Relaxed structures from a DFT study of Cu on Ga's site next to interstitial H in GaAs (F-43m)

They can include metastable forms and reference structures, such as a clean host or a free molecule. Learned potentials proposed many of the starting structures, and made any amorphous part.

A periodic cell (As128CuGa127H, net moment 1 μB), relaxed in HSE06:
257
Lattice="-11.367 11.367 11.367 11.367 -11.367 11.367 11.367 11.367 -11.367" pbc="T T T"
As 7.105 7.104 -7.105
As 9.946 9.944 -7.108
Ga 5.687 5.683 -5.681
Ga 11.369 5.683 -5.685
Ga 8.526 8.525 -5.685
Ga 5.681 11.366 -5.683
Ga 8.502 14.206 -5.663
As 12.789 4.262 -4.263
As 4.266 7.1 -4.254
As 9.952 7.108 -4.266
As 7.107 9.949 -4.265
As 4.261 12.786 -4.261
As 4.261 18.468 -4.263
As 7.091 15.631 -4.25
Ga 11.367 2.842 -2.841
Ga 17.05 2.842 -2.84
Ga 5.704 2.873 -2.847
Ga 2.873 5.654 -2.814
Ga 8.531 5.688 -2.846
Ga 14.208 5.686 -2.845
Ga 5.688 8.528 -2.843
Ga 11.371 8.527 -2.844
Ga 2.841 11.366 -2.84
Ga 8.528 11.368 -2.842
Ga 5.676 14.206 -2.834
Ga 2.84 17.049 -2.841
As 12.787 1.423 -1.416
As 18.471 1.42 -1.42
As 4.333 4.268 -1.397
As 9.948 4.264 -1.423
As 15.629 4.265 -1.422
As 1.432 7.101 -1.422
As 7.132 7.131 -1.425
As 12.789 7.106 -1.422
As 4.263 9.946 -1.42
As 9.958 9.957 -1.423
As 7.106 12.787 -1.42
As 4.26 15.629 -1.416
Cu 3.12 2.563 -0.399
Ga 11.368 -0.004 0.003
Ga 8.525 2.837 -0.007
Ga 14.208 2.842 0
Ga 19.887 2.842 0.005
Ga 5.72 5.703 -0.02
Ga 11.367 5.684 -0.002
Ga 2.841 8.529 0.005
Ga 8.542 8.541 -0.001
Ga 5.685 11.367 0
Ga 2.84 14.208 0
H 2.119 3.567 0.739
As 12.789 -1.426 1.424
As 4.26 1.422 1.367
As 9.947 1.419 1.419
As 15.629 1.419 1.421
As 21.307 1.407 1.413
As 7.116 4.27 1.414
As 12.787 4.261 1.418
As 18.465 4.264 1.421
As 4.275 7.109 1.412
As 9.95 7.108 1.42
As 7.109 9.95 1.42
As 1.419 9.951 1.421
As 4.264 12.788 1.421
As 1.422 15.629 1.419
As 1.413 21.3 1.414
As 1.234 4.448 1.608
Ga 11.368 -2.847 2.847
Ga 17.048 -2.845 2.843
Ga 2.842 0.015 2.792
Ga 8.523 0 2.837
Ga 14.208 -0.003 2.843
Ga 19.886 -0.005 2.841
Ga 5.667 2.841 2.792
Ga 11.367 2.839 2.84
Ga 17.047 2.84 2.843
Ga 8.531 5.685 2.84
Ga 14.208 5.679 2.837
Ga -0.007 8.542 2.845
Ga 5.687 8.53 2.841
Ga 11.369 8.525 2.842
Ga 2.843 11.369 2.843
Ga 8.527 11.368 2.843
Ga 0.004 14.208 2.837
Ga 5.686 14.208 2.843
Ga -2.843 17.047 2.842
Ga 2.843 17.049 2.84
Ga -0.002 19.885 2.84
Ga -0.07 2.812 2.901
Ga 2.87 5.753 2.901
As 4.257 -1.411 4.244
As 7.093 1.425 4.244
As 7.105 -4.263 4.262
As 12.789 -4.269 4.272
As 9.945 -1.422 4.262
As 15.629 -1.425 4.266
As 1.426 1.415 4.254
As 12.788 1.419 4.262
As 18.468 1.419 4.263
As -1.458 4.271 4.294
As 4.267 4.257 4.254
As 9.948 4.26 4.26
As 15.628 4.26 4.262
As 1.411 7.141 4.294
As 7.105 7.104 4.259
As 12.787 7.095 4.255
As 4.263 9.949 4.263
As 9.945 9.945 4.262
As -1.427 9.954 4.268
As -4.266 12.788 4.269
As 1.422 12.789 4.262
As 7.107 12.788 4.266
As -1.413 15.63 4.255
As 4.263 15.628 4.262
As 1.422 18.469 4.26
Ga 5.683 -5.683 5.682
Ga 11.376 -5.694 5.702
Ga 2.84 -2.836 5.672
Ga 8.525 -2.843 5.683
Ga 14.21 -2.847 5.69
Ga 0.001 -0.003 5.679
Ga 5.679 0.004 5.669
Ga 11.366 -0.001 5.682
Ga 2.838 2.845 5.677
Ga 8.518 2.842 5.672
Ga 14.208 2.84 5.684
Ga -0.005 5.687 5.693
Ga 5.685 5.682 5.679
Ga 11.367 5.68 5.682
Ga 17.045 5.681 5.686
Ga -2.846 8.528 5.687
Ga 2.844 8.548 5.705
Ga 8.524 8.524 5.682
Ga 14.208 8.511 5.673
Ga -5.691 11.373 5.698
Ga 0.001 11.371 5.686
Ga 5.684 11.368 5.684
Ga 11.366 11.362 5.686
Ga -2.829 14.209 5.673
Ga 2.843 14.208 5.684
As 7.104 -7.105 7.105
As 12.801 -7.119 7.13
As 4.262 -4.258 7.098
As 9.948 -4.266 7.108
As 1.423 -1.419 7.1
As 7.101 -1.418 7.097
As 12.787 -1.422 7.105
As -1.42 1.421 7.102
As 4.26 1.422 7.097
As 9.941 1.421 7.098
As 1.42 4.262 7.103
As 7.102 4.259 7.1
As 12.787 4.26 7.104
As -1.425 7.108 7.11
As 4.262 7.103 7.102
As 9.942 7.097 7.101
As -4.263 9.946 7.107
As 7.1 9.943 7.102
As 12.783 9.92 7.085
As 1.419 9.958 7.117
As -7.103 12.786 7.129
As -1.418 12.788 7.104
As 4.263 12.788 7.106
As -4.238 15.633 7.085
Ga 8.526 -5.687 8.526
Ga 5.681 -2.84 8.52
Ga 11.37 -2.843 8.526
Ga 2.842 0.002 8.521
Ga 8.522 0.002 8.52
Ga 0 2.84 8.524
Ga 5.681 2.84 8.521
Ga 11.363 2.842 8.522
Ga -2.843 5.681 8.529
Ga 2.842 5.683 8.524
Ga 8.522 5.679 8.523
Ga -5.684 8.521 8.526
Ga 0.001 8.525 8.529
Ga 5.682 8.521 8.525
Ga 11.362 8.518 8.521
Ga -2.839 11.366 8.526
Ga 2.843 11.373 8.534
Ga 8.522 11.361 8.524
As 9.948 -7.117 9.945
As 7.103 -4.261 9.943
As 4.261 -1.419 9.944
As 9.943 -1.42 9.943
As 1.424 1.423 9.944
As 7.101 1.421 9.944
As 12.785 1.42 9.945
As -1.419 4.26 9.947
As 4.259 4.258 9.944
As 9.943 4.26 9.945
As -4.261 7.1 9.947
As 1.422 7.102 9.947
As 7.093 7.091 9.944
As 12.785 7.102 9.944
As -7.102 9.94 9.937
As -1.418 9.944 9.947
As 4.262 9.944 9.947
As 9.918 9.918 9.942
As -4.257 12.785 9.937
As -9.952 12.716 9.97
Ga 11.301 -5.618 11.34
Ga 11.346 11.33 11.347
Ga 5.68 -5.68 11.366
Ga 2.841 -2.84 11.367
Ga 8.5 -2.818 11.364
Ga 0.007 0.006 11.368
Ga 5.673 0.009 11.366
Ga 11.362 0.002 11.366
Ga -2.839 2.84 11.369
Ga 2.839 2.843 11.368
Ga 8.522 2.841 11.367
Ga -5.681 5.682 11.37
Ga 0.003 5.679 11.368
Ga 5.677 5.675 11.368
Ga 11.365 5.682 11.365
Ga -8.521 8.524 11.36
Ga -2.835 8.517 11.365
Ga 2.843 8.522 11.369
Ga 8.509 8.507 11.366
Ga -5.678 11.36 11.363
Ga 5.683 11.365 11.367
As 4.261 -4.261 12.788
As 9.91 -4.227 12.797
As 1.423 -1.419 12.789
As 7.089 -1.407 12.791
As -1.417 1.422 12.791
As 4.257 1.425 12.792
As 9.943 1.421 12.788
As -4.259 4.261 12.791
As 1.421 4.261 12.792
As 7.101 4.26 12.789
As -7.104 7.102 12.787
As -1.416 7.099 12.791
As 4.26 7.1 12.791
As 9.942 7.099 12.787
As -4.253 9.935 12.785
As 7.1 9.941 12.787
Ga 8.508 -5.678 14.212
Ga 5.677 -2.836 14.212
Ga 2.84 0.001 14.214
Ga 8.519 0.006 14.212
Ga 0.003 2.84 14.215
Ga 5.682 2.842 14.214
Ga -2.838 5.681 14.214
Ga 2.843 5.679 14.215
Ga -5.685 8.526 14.204
As 7.095 -4.258 15.635
As 4.261 -1.418 15.635
As 1.422 1.421 15.638
As -1.415 4.261 15.639
As 4.262 4.26 15.638
Ga -2.837 2.84 17.057
Ga 2.851 2.831 17.066
As -1.417 1.416 18.48
Ga 2.81 -0.022 19.887
Ga 0.029 2.81 19.92

A periodic cell (As128CuGa127H, charge -1), relaxed in HSE06:
257
Lattice="-11.367 11.367 11.367 11.367 -11.367 11.367 11.367 11.367 -11.367" pbc="T T T"
Ga 11.368 8.531 -8.533
As 12.787 7.105 -7.106
As 9.947 9.951 -7.11
As 7.107 12.789 -7.107
Ga 5.687 5.689 -5.683
Ga 11.367 5.684 -5.686
Ga 17.053 5.677 -5.679
Ga 8.528 8.53 -5.689
Ga 14.208 8.505 -5.664
Ga 5.686 11.37 -5.688
As 12.786 4.262 -4.262
As 9.948 7.107 -4.266
As 15.632 7.091 -4.25
As 7.106 9.95 -4.267
As 4.262 12.787 -4.263
As 7.097 15.63 -4.257
Ga 11.362 2.843 -2.841
Ga 5.657 2.89 -2.84
Ga 2.889 5.675 -2.834
Ga 8.521 5.689 -2.848
Ga 14.208 5.675 -2.834
Ga 5.687 8.524 -2.848
Ga 11.367 8.527 -2.843
Ga 2.844 11.362 -2.842
Ga 8.526 11.369 -2.845
Ga 5.679 14.209 -2.839
Ga 2.839 17.055 -2.841
As 1.424 1.425 -1.417
As 7.096 1.436 -1.435
As 12.785 1.423 -1.419
As 18.476 1.421 -1.422
As 4.256 4.257 -1.417
As 9.939 4.263 -1.422
As 15.632 4.258 -1.417
As 1.422 7.083 -1.419
As 7.115 7.116 -1.423
As 12.786 7.103 -1.421
As 4.261 9.94 -1.422
As 9.951 9.952 -1.422
As 1.424 12.784 -1.418
As 7.102 12.787 -1.421
As 4.259 15.631 -1.419
As 1.419 18.477 -1.422
Cu 2.532 3.15 -0.309
Ga 11.366 -0.002 0
Ga 17.055 0.002 -0.004
Ga 8.516 2.839 0.002
Ga 14.209 2.841 0
Ga 0.007 5.675 0.048
Ga 5.657 5.681 -0.049
Ga 11.362 5.682 -0.002
Ga 2.836 8.51 -0.005
Ga 8.528 8.531 -0.007
Ga 14.207 8.524 0.001
Ga -0.001 11.362 0.003
Ga 5.68 11.361 -0.004
Ga 2.842 14.207 0
Ga 0.001 17.055 -0.002
H 3.559 2.124 0.717
As 12.788 -1.422 1.421
As 18.473 -1.419 1.418
As -1.411 1.426 1.415
As 9.946 1.421 1.42
As 15.632 1.423 1.418
As 1.424 4.258 1.415
As 7.096 4.276 1.405
As 12.785 4.26 1.418
As 4.257 7.093 1.415
As 9.944 7.105 1.418
As 1.419 9.94 1.42
As 7.101 9.942 1.419
As -1.422 12.787 1.421
As 4.259 12.784 1.418
As 1.422 15.631 1.418
As 1.406 21.32 1.405
As 4.44 1.242 1.599
Ga 17.053 -2.838 2.838
Ga 8.535 -0.005 2.846
Ga 14.21 0.004 2.837
Ga 19.901 0.012 2.829
Ga 11.366 2.841 2.843
Ga 17.055 2.845 2.839
Ga 0.001 2.89 2.816
Ga -2.842 5.689 2.846
Ga 2.792 5.681 2.816
Ga 8.518 5.681 2.834
Ga 14.208 5.68 2.838
Ga -0.007 8.524 2.846
Ga 5.67 8.515 2.829
Ga 11.364 8.523 2.839
Ga -2.847 11.37 2.845
Ga 2.837 11.361 2.839
Ga 8.52 11.363 2.838
Ga 0.002 14.209 2.838
Ga 5.678 14.206 2.837
Ga -2.841 17.053 2.839
Ga 2.841 17.05 2.843
Ga 2.808 -0.056 2.897
Ga 5.738 2.874 2.897
As 7.109 -4.269 4.267
As 12.788 -4.266 4.267
As 18.473 -4.259 4.258
As 4.267 -1.451 4.292
As 9.951 -1.426 4.267
As 15.63 -1.414 4.255
As 1.406 1.436 4.255
As 7.133 1.415 4.292
As 12.788 1.42 4.263
As -1.434 4.264 4.274
As 4.247 4.276 4.255
As 9.944 4.263 4.261
As 15.629 4.262 4.261
As 1.419 7.116 4.274
As 7.099 7.102 4.257
As 12.786 7.098 4.255
As 4.26 9.942 4.26
As 9.942 9.943 4.257
As -1.425 9.95 4.265
As -4.266 12.789 4.265
As 1.42 12.787 4.261
As 7.096 12.786 4.254
As -1.416 15.63 4.255
As 4.262 15.628 4.263
Ga 11.378 -5.696 5.698
Ga 8.532 -2.85 5.691
Ga 14.214 -2.834 5.675
Ga 0.001 0.007 5.677
Ga 5.687 -0.005 5.694
Ga 11.373 -0.004 5.689
Ga -2.849 2.848 5.687
Ga 2.843 2.839 5.675
Ga 8.545 2.842 5.703
Ga 14.209 2.842 5.684
Ga -5.687 5.686 5.685
Ga -0.006 5.689 5.679
Ga 5.675 5.681 5.677
Ga 11.365 5.682 5.681
Ga -2.847 8.53 5.687
Ga 2.834 8.531 5.687
Ga 8.519 8.521 5.678
Ga 14.201 8.521 5.677
Ga -0.003 11.369 5.685
Ga 5.679 11.363 5.679
Ga 11.36 11.362 5.684
Ga -2.839 14.215 5.677
Ga 2.84 14.207 5.684
Ga 8.516 14.202 5.675
As 7.108 -7.106 7.107
As 12.789 -7.107 7.124
As 9.95 -4.268 7.109
As 15.63 -4.247 7.088
As 1.42 -1.42 7.103
As 7.109 -1.426 7.11
As 12.788 -1.426 7.107
As -1.423 1.423 7.102
As 4.262 1.421 7.105
As 9.958 1.417 7.117
As 1.419 4.263 7.098
As 7.102 4.263 7.103
As 12.788 4.263 7.105
As -1.425 7.107 7.107
As 4.259 7.105 7.102
As 9.942 7.101 7.101
As 15.626 7.106 7.103
As 7.099 9.943 7.1
As 12.786 9.934 7.092
As -4.268 9.951 7.105
As 1.419 9.952 7.11
As -7.11 12.793 7.115
As -1.423 12.79 7.103
As 4.262 12.787 7.104
As 9.929 12.786 7.087
As -4.252 15.631 7.092
Ga 8.54 -5.696 8.537
Ga 11.379 -2.858 8.537
Ga 5.686 -2.848 8.531
Ga 2.841 -0.002 8.525
Ga 8.53 -0.004 8.531
Ga 0.001 2.843 8.52
Ga 5.684 2.841 8.524
Ga 11.374 2.842 8.533
Ga -2.845 5.684 8.526
Ga 2.839 5.682 8.52
Ga 8.522 5.682 8.524
Ga -5.692 8.531 8.527
Ga -0.002 8.527 8.526
Ga 5.68 8.523 8.522
Ga 11.361 8.528 8.519
Ga -2.849 11.374 8.527
Ga 2.841 11.37 8.528
Ga 8.525 11.362 8.518
Ga 5.688 14.205 8.525
As 9.966 -7.107 9.948
As 7.108 -4.266 9.947
As 4.262 -1.422 9.947
As 9.948 -1.426 9.947
As 1.422 1.423 9.944
As 7.104 1.42 9.947
As -1.421 4.262 9.945
As 4.259 4.26 9.944
As 9.946 4.263 9.946
As -4.265 7.105 9.945
As 1.421 7.103 9.945
As 7.097 7.098 9.945
As -1.423 9.947 9.945
As 4.262 9.947 9.946
As 9.933 9.934 9.944
As -7.12 9.953 9.932
Ga -5.629 11.311 11.334
Ga 8.539 -8.521 11.361
Ga 5.688 -5.684 11.37
Ga 8.516 -2.834 11.372
Ga 0.002 0.003 11.366
Ga 5.678 0.004 11.369
Ga -2.842 2.84 11.366
Ga 2.842 2.841 11.368
Ga 8.525 2.842 11.368
Ga -5.683 5.684 11.367
Ga 0.007 5.675 11.366
Ga 5.679 5.68 11.366
Ga -8.524 8.533 11.369
Ga -2.822 8.505 11.367
Ga 2.842 8.524 11.366
Ga 8.518 8.521 11.36
As 7.109 -7.104 12.787
As 4.262 -4.263 12.788
As 9.929 -4.247 12.789
As 1.42 -1.42 12.788
As 7.096 -1.413 12.789
As -1.422 1.42 12.788
As 4.259 1.423 12.791
As -4.263 4.261 12.788
As 1.424 4.258 12.791
As 7.102 4.262 12.788
As -7.105 7.103 12.787
As -1.409 7.091 12.791
As 4.262 7.104 12.788
As 9.944 7.106 12.785
As -4.234 9.916 12.792
Ga 5.679 -2.838 14.212
Ga 2.837 0.002 14.214
Ga -0.001 2.838 14.213
Ga 5.68 2.845 14.214
Ga -2.837 5.677 14.212
Ga 2.844 5.683 14.213
Ga -5.68 8.514 14.213
Ga 0.006 8.519 14.212
As 7.099 -4.259 15.632
As 4.26 -1.419 15.632
As 1.419 1.421 15.635
As -1.419 4.261 15.634
As 4.261 4.263 15.635
Ga 5.671 0.012 17.06
Ga 2.836 2.846 17.065
Ga 2.792 0.025 19.894
Ga 0.007 2.793 19.899
Ga 0.001 0.025 22.685

A periodic cell (As128CuGa127H, charge -1), relaxed in DD-r2SCAN (8.6% exact exchange):
257
Lattice="-11.3152 11.3152 11.3152 11.3152 -11.3152 11.3152 11.3152 11.3152 -11.3152" pbc="T T T"
Ga 11.316 8.493 -8.494
As 12.728 7.074 -7.073
As 9.901 9.906 -7.077
As 7.074 12.732 -7.075
Ga 5.661 5.664 -5.656
Ga 11.315 5.659 -5.66
Ga 16.976 5.652 -5.652
Ga 8.489 8.491 -5.662
Ga 5.66 11.319 -5.662
Ga 14.143 8.467 -5.638
As 12.728 4.243 -4.243
As 9.903 7.075 -4.246
As 15.561 7.06 -4.231
As 7.074 9.905 -4.247
As 4.243 12.729 -4.243
As 7.065 15.559 -4.238
Ga 11.31 2.831 -2.827
Ga 5.63 2.876 -2.825
Ga 2.874 5.649 -2.82
Ga 14.143 5.65 -2.821
Ga 8.482 5.663 -2.834
Ga 5.661 8.485 -2.835
Ga 11.315 8.489 -2.83
Ga 2.831 11.31 -2.828
Ga 8.488 11.318 -2.831
Ga 5.653 14.144 -2.826
Ga 2.826 16.977 -2.827
As 1.422 1.425 -1.406
As 7.063 1.429 -1.427
As 12.727 1.417 -1.413
As 18.392 1.415 -1.415
As 4.232 4.235 -1.406
As 9.894 4.244 -1.415
As 15.561 4.24 -1.411
As 1.415 7.053 -1.412
As 7.081 7.083 -1.416
As 12.728 7.071 -1.414
As 4.242 9.895 -1.415
As 9.905 9.907 -1.415
As 1.417 12.726 -1.411
As 7.07 12.729 -1.414
As 4.24 15.56 -1.413
As 1.413 18.393 -1.415
Cu 2.529 3.127 -0.298
Ga 11.314 -0.001 0.001
Ga 16.977 0.002 -0.003
Ga 8.477 2.827 0.002
Ga 14.144 2.828 0.001
Ga 0.008 5.649 0.046
Ga 5.63 5.654 -0.047
Ga 11.31 5.656 -0.002
Ga 2.823 8.472 -0.005
Ga 8.489 8.492 -0.007
Ga 0 11.31 0.003
Ga 5.654 11.31 -0.003
Ga 2.829 14.143 0.001
Ga 0.001 16.977 -0.002
H 3.53 2.127 0.702
As 12.729 -1.415 1.415
As 18.39 -1.412 1.412
As -1.404 1.42 1.409
As 9.9 1.415 1.414
As 15.561 1.417 1.412
As 1.422 4.235 1.404
As 12.727 4.242 1.412
As 7.063 4.256 1.4
As 4.237 7.061 1.409
As 9.898 7.073 1.412
As 1.413 9.895 1.414
As 7.069 9.898 1.412
As -1.415 12.729 1.415
As 4.24 12.726 1.412
As 1.415 15.56 1.412
As 1.4 21.224 1.399
As 4.414 1.243 1.586
Ga 11.321 -2.834 2.832
Ga 16.975 -2.824 2.825
Ga 8.495 -0.004 2.833
Ga 14.146 0.005 2.824
Ga 19.811 0.012 2.817
Ga 11.314 2.828 2.83
Ga 16.977 2.832 2.827
Ga 0.003 2.876 2.802
Ga -2.828 5.664 2.833
Ga 2.781 5.654 2.802
Ga 8.479 5.656 2.822
Ga 14.143 5.655 2.825
Ga -0.007 8.485 2.833
Ga 5.645 8.476 2.817
Ga 11.312 8.485 2.826
Ga -2.834 11.319 2.832
Ga 2.825 11.31 2.827
Ga 8.481 11.312 2.825
Ga 0.002 14.144 2.825
Ga 5.652 14.142 2.824
Ga -2.828 16.975 2.826
Ga 2.828 16.973 2.83
Ga 2.796 -0.052 2.881
Ga 5.709 2.861 2.881
As 7.076 -4.249 4.248
As 12.73 -4.246 4.248
As 18.389 -4.24 4.239
As 9.906 -1.419 4.248
As 15.559 -1.407 4.236
As 1.4 1.429 4.235
As 12.729 1.414 4.244
As 9.898 4.244 4.242
As 15.558 4.243 4.242
As 4.227 4.256 4.235
As 7.066 7.071 4.238
As 12.728 7.067 4.237
As -1.419 9.905 4.246
As 4.24 9.898 4.241
As 9.896 9.898 4.239
As -4.247 12.732 4.246
As 1.414 12.729 4.242
As 7.064 12.728 4.236
As -1.41 15.559 4.237
As 4.243 15.558 4.244
As 4.247 -1.443 4.272
As 7.1 1.41 4.272
As -1.426 4.245 4.254
As 1.412 7.083 4.254
Ga 2.83 2.827 5.649
Ga 11.326 -5.669 5.672
Ga 8.493 -2.836 5.665
Ga 14.149 -2.822 5.651
Ga 0.001 0.007 5.651
Ga 5.661 -0.004 5.668
Ga 11.321 -0.004 5.663
Ga -2.835 2.836 5.661
Ga 8.505 2.829 5.677
Ga 14.144 2.83 5.658
Ga -5.661 5.66 5.66
Ga -0.006 5.663 5.654
Ga 5.65 5.656 5.651
Ga 11.313 5.657 5.655
Ga -2.834 8.491 5.661
Ga 2.821 8.492 5.661
Ga 8.481 8.483 5.653
Ga 14.137 8.483 5.652
Ga -0.003 11.318 5.66
Ga 5.653 11.312 5.653
Ga 11.308 11.311 5.659
Ga 2.827 14.143 5.658
Ga 8.479 14.138 5.651
Ga -2.826 14.151 5.652
As 7.076 -7.073 7.075
As 12.731 -7.074 7.091
As 9.905 -4.248 7.077
As 15.559 -4.228 7.057
As 1.413 -1.413 7.07
As 7.076 -1.419 7.078
As 12.73 -1.419 7.075
As -1.416 1.417 7.07
As 4.242 1.415 7.072
As 9.912 1.412 7.084
As 1.413 4.244 7.066
As 7.07 4.244 7.071
As 12.729 4.245 7.073
As -1.418 7.075 7.075
As 4.24 7.073 7.07
As 9.897 7.069 7.069
As -4.249 9.906 7.073
As 1.413 9.907 7.077
As 7.067 9.898 7.068
As 12.727 9.891 7.061
As -7.078 12.735 7.083
As -1.417 12.732 7.071
As 4.243 12.73 7.072
As 9.885 12.729 7.057
As -4.234 15.56 7.061
Ga 8.5 -5.669 8.498
Ga 5.66 -2.834 8.493
Ga 11.326 -2.843 8.498
Ga 2.828 -0.001 8.486
Ga 8.491 -0.003 8.493
Ga 0.001 2.831 8.482
Ga 5.658 2.828 8.486
Ga 11.322 2.829 8.494
Ga -2.832 5.659 8.487
Ga 2.826 5.656 8.482
Ga 8.483 5.657 8.485
Ga -5.666 8.493 8.488
Ga -0.002 8.489 8.487
Ga 5.654 8.485 8.484
Ga 11.309 8.49 8.481
Ga -2.836 11.322 8.488
Ga 2.828 11.319 8.489
Ga 8.487 11.311 8.48
Ga 5.662 14.141 8.487
As 9.919 -7.074 9.903
As 7.076 -4.246 9.902
As 4.243 -1.415 9.901
As 9.903 -1.419 9.902
As 1.415 1.417 9.899
As 7.072 1.414 9.901
As -1.415 4.243 9.9
As 4.24 4.242 9.899
As 9.901 4.245 9.901
As -4.245 7.074 9.9
As 1.414 7.071 9.9
As 7.065 7.067 9.9
As -7.088 9.909 9.888
As -1.417 9.902 9.9
As 4.243 9.902 9.901
As 9.889 9.891 9.9
Ga 8.5 -8.481 11.31
Ga 5.662 -5.658 11.318
Ga 2.827 -2.829 11.317
Ga 8.479 -2.822 11.321
Ga 0.002 0.004 11.315
Ga 5.652 0.005 11.318
Ga -2.829 2.828 11.314
Ga 2.829 2.828 11.316
Ga 8.486 2.83 11.317
Ga 0.007 5.65 11.315
Ga -5.657 5.658 11.316
Ga 5.653 5.655 11.315
Ga -8.485 8.495 11.317
Ga -2.81 8.467 11.315
Ga 2.829 8.486 11.314
Ga 8.48 8.483 11.309
Ga -5.606 11.263 11.283
As 7.077 -7.071 12.729
As 4.243 -4.243 12.73
As 9.885 -4.228 12.731
As 1.414 -1.413 12.73
As 7.064 -1.407 12.731
As -1.415 1.414 12.73
As 4.24 1.417 12.733
As -4.244 4.243 12.73
As 1.417 4.24 12.733
As 7.07 4.243 12.73
As -7.073 7.072 12.729
As -1.403 7.06 12.733
As 4.243 7.072 12.73
As 9.899 7.074 12.727
As -4.216 9.872 12.734
Ga 5.653 -2.824 14.148
Ga 2.825 0.002 14.149
Ga 0 2.826 14.149
Ga 5.655 2.832 14.149
Ga -2.824 5.652 14.148
Ga 2.831 5.657 14.149
Ga -5.655 8.477 14.148
As 7.067 -4.24 15.561
As 4.24 -1.412 15.562
As 1.413 1.415 15.564
As -1.413 4.242 15.563
As 4.242 4.244 15.564
Ga 5.645 0.012 16.983
Ga 2.823 2.834 16.988
As 4.24 -4.241 18.386
Ga 2.781 0.027 19.806
Ga 0.008 2.783 19.81
Ga 0.003 0.027 22.583
